Relaxed structures from a DFT study of SiH2SiH2 adsorbed on Co/Si-terminated CoSi(100)

They can include metastable forms and reference structures, such as a clean host or a free molecule. Learned potentials proposed many of the starting structures, and made any amorphous part.

A slab (Co48H4Si50), relaxed in rev-vdW-DF2 with the first 48 atoms held:
102
Lattice="12.4992 0 0 -3.1248 9.3744 0 0 0 25" pbc="T T F"
Co 0 2.219 6
Co 6.25 2.219 6
Co 3.125 5.344 6
Co 9.374 5.344 6
Co 0 8.469 6
Co 6.25 8.469 6
Si 0.983 0 6.055
Si 7.232 0 6.055
Si 4.107 3.125 6.055
Si 10.357 3.125 6.055
Si 0.983 6.25 6.055
Si 7.232 6.25 6.055
Si 4.687 0.58 6.874
Si 10.937 0.58 6.874
Co 2.468 1.562 6.929
Co 8.718 1.562 6.929
Si 1.562 3.704 6.874
Si 7.812 3.704 6.874
Co -0.657 4.687 6.929
Co 5.593 4.687 6.929
Si -1.562 6.829 6.874
Si 4.687 6.829 6.874
Co 2.468 7.812 6.929
Co 8.718 7.812 6.929
Co 4.687 2.468 8.21
Co 10.937 2.468 8.21
Co 1.562 5.593 8.21
Co 7.812 5.593 8.21
Co -1.562 8.718 8.21
Co 4.687 8.718 8.21
Si 0.58 1.562 8.264
Si 6.829 1.562 8.264
Si 3.704 4.687 8.264
Si 9.954 4.687 8.264
Si 0.58 7.812 8.264
Si 6.829 7.812 8.264
Co 5.344 0 9.139
Co 11.594 0 9.139
Si 3.125 0.983 9.084
Si 9.374 0.983 9.084
Co 2.219 3.125 9.139
Co 8.469 3.125 9.139
Si 0 4.107 9.084
Si 6.25 4.107 9.084
Co -0.906 6.25 9.139
Co 5.344 6.25 9.139
Si 3.125 7.232 9.084
Si 9.374 7.232 9.084
Co 0.012 2.226 10.428
Co 6.264 2.216 10.42
Co 9.387 5.34 10.419
Co 3.131 5.36 10.442
Co 0.01 8.463 10.418
Co 6.264 8.458 10.413
Si 0.98 0.003 10.479
Si 4.111 3.13 10.489
Si 10.354 3.127 10.496
Si 7.237 6.242 10.496
Si 0.986 6.257 10.512
Si 4.102 9.371 10.502
Si 4.698 0.586 11.3
Si 10.937 0.556 11.303
Co 8.729 1.528 11.307
Co 2.472 1.552 11.283
Si 1.571 3.707 11.3
Si 7.829 3.686 11.301
Co -0.652 4.687 11.33
Co 5.622 4.651 11.312
Si -1.557 6.816 11.308
Si 4.713 6.815 11.299
Co 8.737 7.781 11.305
Co 2.479 7.806 11.399
Co 4.726 2.479 12.601
Co 10.961 2.459 12.602
Co 7.89 5.609 12.617
Co -1.531 8.739 12.593
Co 4.738 8.715 12.597
Co 1.627 5.593 12.68
Si 0.569 7.853 12.744
Si 0.609 1.526 12.848
Si 6.866 7.798 12.847
Si 6.855 1.529 12.887
Si 3.759 4.646 12.866
Si 10.005 4.664 12.891
Si 3.156 0.985 13.439
Co 2.19 3.081 13.418
Co 8.469 3.061 13.396
Si 0.052 3.98 13.42
Co 5.402 6.162 13.384
Co 8.465 9.306 13.419
Si 9.453 0.919 13.47
Si 6.371 4.04 13.462
Co -0.846 6.172 13.518
Si 3.316 7.11 13.537
Si 9.476 7.195 13.461
Co 2.159 9.352 13.536
Si 0.914 6.088 14.928
H 5.46 0.442 14.994
H -0.833 6.322 15.087
Si 2.128 8.044 15.357
H 1.164 5.057 15.993
H 2.775 8.192 16.7

A slab (Co48H4Si50), relaxed in rev-vdW-DF2 with the first 48 atoms held:
102
Lattice="12.4992 0 0 -3.1248 9.3744 0 0 0 25" pbc="T T F"
Co 0 2.219 6
Co 6.25 2.219 6
Co 3.125 5.344 6
Co 9.374 5.344 6
Co 0 8.469 6
Co 6.25 8.469 6
Si 0.983 0 6.055
Si 7.232 0 6.055
Si 4.107 3.125 6.055
Si 10.357 3.125 6.055
Si 0.983 6.25 6.055
Si 7.232 6.25 6.055
Si 4.687 0.58 6.874
Si 10.937 0.58 6.874
Co 2.468 1.562 6.929
Co 8.718 1.562 6.929
Si 1.562 3.704 6.874
Si 7.812 3.704 6.874
Co -0.657 4.687 6.929
Co 5.593 4.687 6.929
Si -1.562 6.829 6.874
Si 4.687 6.829 6.874
Co 2.468 7.812 6.929
Co 8.718 7.812 6.929
Co 4.687 2.468 8.21
Co 10.937 2.468 8.21
Co 1.562 5.593 8.21
Co 7.812 5.593 8.21
Co -1.562 8.718 8.21
Co 4.687 8.718 8.21
Si 0.58 1.562 8.264
Si 6.829 1.562 8.264
Si 3.704 4.687 8.264
Si 9.954 4.687 8.264
Si 0.58 7.812 8.264
Si 6.829 7.812 8.264
Co 5.344 0 9.139
Co 11.594 0 9.139
Si 3.125 0.983 9.084
Si 9.374 0.983 9.084
Co 2.219 3.125 9.139
Co 8.469 3.125 9.139
Si 0 4.107 9.084
Si 6.25 4.107 9.084
Co -0.906 6.25 9.139
Co 5.344 6.25 9.139
Si 3.125 7.232 9.084
Si 9.374 7.232 9.084
Co 0.008 2.228 10.437
Co 6.258 2.211 10.42
Co 3.141 5.343 10.419
Co 9.382 5.34 10.416
Co 0.002 8.469 10.425
Co 6.269 8.465 10.426
Si 0.981 0.007 10.504
Si 7.235 0.006 10.484
Si 4.107 3.117 10.488
Si 10.356 3.132 10.505
Si 7.234 6.245 10.489
Si 0.99 6.252 10.478
Si 4.688 0.562 11.341
Si 10.94 0.578 11.308
Co 2.47 1.531 11.348
Co 8.732 1.534 11.304
Si 1.56 3.705 11.295
Si 7.816 3.681 11.299
Co -0.669 4.707 11.344
Co 5.614 4.651 11.302
Si -1.566 6.835 11.287
Si 4.711 6.809 11.294
Co 2.5 7.804 11.321
Co 8.741 7.796 11.295
Co 4.709 2.465 12.591
Co 10.975 2.495 12.629
Co 1.615 5.62 12.587
Co 7.846 5.59 12.606
Co 4.74 8.724 12.586
Si 0.648 7.765 12.733
Co -1.501 8.684 12.692
Si 3.745 4.666 12.842
Si 6.852 7.802 12.845
Si 6.845 1.517 12.865
Si 0.595 1.567 12.868
Si 9.984 4.657 12.889
Co 8.446 3.059 13.402
Co 2.166 3.156 13.4
Co 5.362 6.177 13.393
Si 9.37 7.153 13.407
Co 8.46 9.313 13.415
Si 9.461 0.943 13.465
Si 6.331 4.028 13.464
Si 0.074 4.104 13.482
Co -0.911 6.213 13.519
Si 3.268 7.133 13.466
Co 2.3 9.198 13.527
Si 3.096 1.095 13.588
Si -1.015 7.998 14.926
H 5.859 0.127 14.96
H -0.774 6.27 15.091
Si 0.948 9.234 15.319
H -2.055 8.182 15.998
H 4.286 0.475 16.672

A slab (Co48H4Si50), relaxed in rev-vdW-DF2 with the first 48 atoms held:
102
Lattice="12.4992 0 0 -3.1248 9.3744 0 0 0 25" pbc="T T F"
Co 0 2.219 6
Co 6.25 2.219 6
Co 3.125 5.344 6
Co 9.374 5.344 6
Co 0 8.469 6
Co 6.25 8.469 6
Si 0.983 0 6.055
Si 7.232 0 6.055
Si 4.107 3.125 6.055
Si 10.357 3.125 6.055
Si 0.983 6.25 6.055
Si 7.232 6.25 6.055
Si 4.687 0.58 6.874
Si 10.937 0.58 6.874
Co 2.468 1.562 6.929
Co 8.718 1.562 6.929
Si 1.562 3.704 6.874
Si 7.812 3.704 6.874
Co -0.657 4.687 6.929
Co 5.593 4.687 6.929
Si -1.562 6.829 6.874
Si 4.687 6.829 6.874
Co 2.468 7.812 6.929
Co 8.718 7.812 6.929
Co 4.687 2.468 8.21
Co 10.937 2.468 8.21
Co 1.562 5.593 8.21
Co 7.812 5.593 8.21
Co -1.562 8.718 8.21
Co 4.687 8.718 8.21
Si 0.58 1.562 8.264
Si 6.829 1.562 8.264
Si 3.704 4.687 8.264
Si 9.954 4.687 8.264
Si 0.58 7.812 8.264
Si 6.829 7.812 8.264
Co 5.344 0 9.139
Co 11.594 0 9.139
Si 3.125 0.983 9.084
Si 9.374 0.983 9.084
Co 2.219 3.125 9.139
Co 8.469 3.125 9.139
Si 0 4.107 9.084
Si 6.25 4.107 9.084
Co -0.906 6.25 9.139
Co 5.344 6.25 9.139
Si 3.125 7.232 9.084
Si 9.374 7.232 9.084
Co 0.016 2.212 10.416
Co 6.263 2.224 10.426
Co 3.132 5.341 10.421
Co 9.373 5.333 10.445
Co 0.01 8.462 10.419
Co 6.261 8.473 10.439
Si 0.982 0 10.489
Si 7.236 0.012 10.493
Si 4.103 3.127 10.485
Si 10.364 3.124 10.484
Si 0.985 6.248 10.489
Si 7.236 6.245 10.519
Si 4.688 0.557 11.297
Si 10.955 0.581 11.289
Co 2.484 1.535 11.307
Co 8.715 1.585 11.348
Si 1.572 3.691 11.302
Si 7.818 3.731 11.294
Co -0.617 4.661 11.298
Co 5.602 4.692 11.31
Si -1.554 6.824 11.297
Si 4.691 6.821 11.31
Co 2.485 7.784 11.3
Co 8.729 7.771 11.34
Co 4.708 2.459 12.593
Co 10.988 2.481 12.601
Co 1.62 5.616 12.614
Co 4.713 8.726 12.615
Co -1.508 8.75 12.597
Si 6.855 1.504 12.844
Si 10.051 4.63 12.779
Si 3.724 4.67 12.838
Co 7.929 5.604 12.78
Si 0.611 7.801 12.839
Si 6.837 7.841 12.796
Si 0.613 1.557 12.855
Co 2.216 3.072 13.402
Si 6.247 3.962 13.367
Co -0.898 6.201 13.391
Co 2.207 9.311 13.414
Co 8.462 9.342 13.392
Si 3.211 0.933 13.477
Si 9.471 0.932 13.467
Co 8.446 3.068 13.52
Si 0.106 4.073 13.481
Co 5.382 6.145 13.524
Si 3.194 7.194 13.454
Si 9.526 7.249 13.498
Si 8.599 4.656 15.027
Si 6.989 6.286 15.004
H 8.446 2.915 15.097
H 5.229 6.231 15.087
H 9.831 4.953 15.83
H 7.304 7.478 15.859

A slab (Co48H4Si50), relaxed in rev-vdW-DF2 with the first 48 atoms held:
102
Lattice="12.4992 0 0 -3.1248 9.3744 0 0 0 25" pbc="T T F"
Co 0 2.219 6
Co 6.25 2.219 6
Co 3.125 5.344 6
Co 9.374 5.344 6
Co 0 8.469 6
Co 6.25 8.469 6
Si 0.983 0 6.055
Si 7.232 0 6.055
Si 4.107 3.125 6.055
Si 10.357 3.125 6.055
Si 0.983 6.25 6.055
Si 7.232 6.25 6.055
Si 4.687 0.58 6.874
Si 10.937 0.58 6.874
Co 2.468 1.562 6.929
Co 8.718 1.562 6.929
Si 1.562 3.704 6.874
Si 7.812 3.704 6.874
Co -0.657 4.687 6.929
Co 5.593 4.687 6.929
Si -1.562 6.829 6.874
Si 4.687 6.829 6.874
Co 2.468 7.812 6.929
Co 8.718 7.812 6.929
Co 4.687 2.468 8.21
Co 10.937 2.468 8.21
Co 1.562 5.593 8.21
Co 7.812 5.593 8.21
Co -1.562 8.718 8.21
Co 4.687 8.718 8.21
Si 0.58 1.562 8.264
Si 6.829 1.562 8.264
Si 3.704 4.687 8.264
Si 9.954 4.687 8.264
Si 0.58 7.812 8.264
Si 6.829 7.812 8.264
Co 5.344 0 9.139
Co 11.594 0 9.139
Si 3.125 0.983 9.084
Si 9.374 0.983 9.084
Co 2.219 3.125 9.139
Co 8.469 3.125 9.139
Si 0 4.107 9.084
Si 6.25 4.107 9.084
Co -0.906 6.25 9.139
Co 5.344 6.25 9.139
Si 3.125 7.232 9.084
Si 9.374 7.232 9.084
Co 0.007 2.225 10.443
Co 6.257 2.215 10.418
Co 3.141 5.331 10.416
Co 9.383 5.336 10.421
Co 0.014 8.467 10.421
Co 6.263 8.473 10.427
Si 0.986 0.003 10.492
Si 7.23 0.004 10.495
Si 4.112 3.118 10.496
Si 10.363 3.118 10.5
Si 0.984 6.247 10.495
Si 7.229 6.25 10.483
Si 4.701 0.565 11.303
Si 10.945 0.586 11.301
Co 2.499 1.527 11.314
Co 8.726 1.56 11.328
Si 1.588 3.69 11.297
Si 7.809 3.687 11.315
Co 5.614 4.657 11.309
Si -1.549 6.837 11.3
Si 4.687 6.809 11.302
Co 2.48 7.78 11.306
Co 8.725 7.797 11.289
Co -0.643 4.678 11.355
Co 4.756 2.486 12.618
Co 1.62 5.597 12.601
Co 7.85 5.621 12.605
Co -1.523 8.722 12.607
Co 4.711 8.716 12.601
Co 11.02 2.498 12.7
Si 9.943 4.702 12.701
Si 3.741 4.672 12.848
Si 6.857 7.783 12.842
Si 0.646 1.515 12.857
Si 6.875 1.545 12.884
Si 0.612 7.791 12.866
Si 9.428 0.854 13.42
Co 2.246 3.055 13.395
Co 5.344 6.185 13.414
Co 2.216 9.317 13.4
Co 8.436 9.348 13.412
Si 3.239 0.93 13.477
Co 8.521 3.041 13.533
Si 0.153 4.022 13.485
Si 6.346 4.072 13.474
Co -0.916 6.189 13.506
Si 3.209 7.179 13.474
Si 9.394 7.258 13.456
Si 10.343 2.969 14.891
H 8.531 3.047 15.098
H -0.616 6.438 15.066
Si 10.616 5.291 15.215
H 10.639 2.05 16.04
H 9.807 5.95 16.299

A slab (Co48H4Si50), relaxed in rev-vdW-DF2 with the first 48 atoms held:
102
Lattice="12.4992 0 0 -3.1248 9.3744 0 0 0 25" pbc="T T F"
Co 0 2.219 6
Co 6.25 2.219 6
Co 3.125 5.344 6
Co 9.374 5.344 6
Co 0 8.469 6
Co 6.25 8.469 6
Si 0.983 0 6.055
Si 7.232 0 6.055
Si 4.107 3.125 6.055
Si 10.357 3.125 6.055
Si 0.983 6.25 6.055
Si 7.232 6.25 6.055
Si 4.687 0.58 6.874
Si 10.937 0.58 6.874
Co 2.468 1.562 6.929
Co 8.718 1.562 6.929
Si 1.562 3.704 6.874
Si 7.812 3.704 6.874
Co -0.657 4.687 6.929
Co 5.593 4.687 6.929
Si -1.562 6.829 6.874
Si 4.687 6.829 6.874
Co 2.468 7.812 6.929
Co 8.718 7.812 6.929
Co 4.687 2.468 8.21
Co 10.937 2.468 8.21
Co 1.562 5.593 8.21
Co 7.812 5.593 8.21
Co -1.562 8.718 8.21
Co 4.687 8.718 8.21
Si 0.58 1.562 8.264
Si 6.829 1.562 8.264
Si 3.704 4.687 8.264
Si 9.954 4.687 8.264
Si 0.58 7.812 8.264
Si 6.829 7.812 8.264
Co 5.344 0 9.139
Co 11.594 0 9.139
Si 3.125 0.983 9.084
Si 9.374 0.983 9.084
Co 2.219 3.125 9.139
Co 8.469 3.125 9.139
Si 0 4.107 9.084
Si 6.25 4.107 9.084
Co -0.906 6.25 9.139
Co 5.344 6.25 9.139
Si 3.125 7.232 9.084
Si 9.374 7.232 9.084
Co 0.008 2.208 10.421
Co 6.262 2.227 10.423
Co 9.396 5.342 10.419
Co 3.142 5.357 10.419
Co 0.014 8.463 10.427
Co 6.248 8.459 10.436
Si 4.11 3.138 10.481
Si 10.358 3.121 10.492
Si 0.982 6.255 10.495
Si 7.236 6.254 10.486
Si -2.139 9.368 10.493
Si 4.104 9.364 10.505
Si 4.694 0.576 11.302
Si 10.942 0.563 11.298
Co 2.481 1.534 11.302
Co 8.733 1.523 11.314
Si 1.564 3.678 11.293
Si 7.834 3.702 11.289
Co -0.638 4.658 11.309
Co 5.6 4.689 11.343
Si -1.55 6.818 11.305
Si 4.703 6.821 11.34
Co 8.743 7.783 11.303
Co 2.48 7.806 11.358
Co 4.715 2.492 12.587
Co 10.981 2.48 12.606
Co 1.593 5.566 12.59
Co 7.884 5.606 12.586
Co -1.505 8.743 12.621
Co 4.726 8.718 12.687
Si 0.604 1.541 12.844
Si 6.833 1.607 12.753
Si 3.74 4.63 12.836
Si 6.873 7.771 12.835
Si 9.996 4.665 12.85
Si 0.606 7.807 12.867
Co 2.21 3.053 13.411
Co 8.467 3.07 13.389
Co -0.909 6.197 13.405
Co 8.462 9.309 13.399
Si 9.479 0.924 13.47
Si 3.223 0.953 13.457
Si 0.086 4.05 13.473
Si 6.372 4.051 13.483
Co 5.417 6.127 13.518
Si 3.064 7.079 13.494
Si 9.476 7.191 13.469
Co 2.263 9.353 13.486
Si 4.038 9.178 14.924
H 5.445 0.11 15.066
H 5.833 6.369 15.062
Si 4.325 6.925 15.439
H 7.614 0.94 15.806
H 3.968 6.129 16.658
